Relaxed point defects in Ti5N6 (P3)

Each is one defect in a periodic cell, named by the atoms that it adds and removes. Nearby atoms may have rearranged, and its site needn't be the most stable one. Unless it was free, the lattice is the bulk crystal's, which may come from another functional.

One interstitial H atom (HN42Ti35), relaxed in r2SCAN with the lattice free:
78
Lattice="-3.9384 -6.8226 0.0033 -7.8773 0.0003 0.0009 0.0016 0.006 -14.5683" pbc="T T T"
Ti -9.028 -5.842 -14.558
Ti -8.449 -2.885 -14.551
Ti -2.705 -1.016 -14.562
Ti -3.456 -4.018 -14.506
Ti -5.727 -1.793 -14.495
N -5.786 -6.427 -13.407
N -10.536 -5.351 -13.435
N -7.882 -4.539 -13.357
N -5.105 -3.487 -13.412
N -2.312 -2.633 -13.406
N -7.283 -1.826 -13.427
N -4.431 -0.635 -13.405
H -4.833 -6.605 -13.077
Ti -9.637 -4.252 -12.184
Ti -6.767 -3.154 -12.176
Ti -3.951 -2.255 -12.208
Ti -7.321 -6.186 -12.144
N -8.983 -5.783 -10.855
N -6.262 -4.864 -10.851
N -3.35 -3.849 -10.885
N -5.626 -1.986 -10.885
N -2.87 -0.942 -10.894
N -8.417 -2.961 -10.846
N -3.949 -6.807 -10.665
Ti -5.593 -6.505 -9.796
Ti -10.735 -5.536 -9.796
Ti -5.049 -3.62 -9.773
Ti -2.22 -2.532 -9.781
Ti -7.324 -1.557 -9.796
Ti -4.569 -0.636 -9.763
Ti -7.883 -4.53 -9.641
N -7.329 -6.178 -8.491
N -4.546 -5.115 -8.527
N -9.591 -4.196 -8.492
N -6.742 -3.227 -8.493
N -3.948 -2.26 -8.507
N -1.179 -1.347 -8.525
N -6.128 -0.315 -8.523
Ti -9.13 -5.826 -7.267
Ti -6.151 -4.966 -7.266
Ti -8.385 -2.814 -7.269
Ti -3.369 -3.864 -7.245
Ti -5.634 -1.959 -7.242
Ti -2.844 -0.954 -7.245
N -7.886 -4.533 -6.071
N -5.108 -3.613 -6.119
N -2.198 -2.586 -6.12
N -4.542 -0.578 -6.121
N -5.7 -6.47 -6.033
N -10.659 -5.458 -6.035
N -7.304 -1.671 -6.034
Ti -4.439 -5.16 -4.913
Ti -1.19 -1.231 -4.917
Ti -6.219 -0.382 -4.915
Ti -7.367 -6.147 -4.786
Ti -9.549 -4.174 -4.789
Ti -6.747 -3.272 -4.783
N -9.059 -5.887 -3.678
N -6.13 -4.871 -3.677
N -8.471 -2.841 -3.677
N -3.949 -6.806 -3.644
N -3.359 -3.953 -3.618
N -5.708 -1.92 -3.619
N -2.775 -0.898 -3.617
Ti -5.106 -3.503 -2.488
Ti -2.274 -2.658 -2.493
Ti -4.451 -0.62 -2.498
Ti -5.633 -6.412 -2.376
Ti -10.645 -5.547 -2.375
Ti -7.385 -1.642 -2.37
N -4.559 -5.112 -1.269
N -3.943 -2.251 -1.266
N -1.177 -1.355 -1.266
N -6.115 -0.308 -1.275
N -7.268 -6.235 -1.194
N -9.671 -4.217 -1.212
N -6.72 -3.153 -1.208
Ti -6.199 -4.822 -0.023
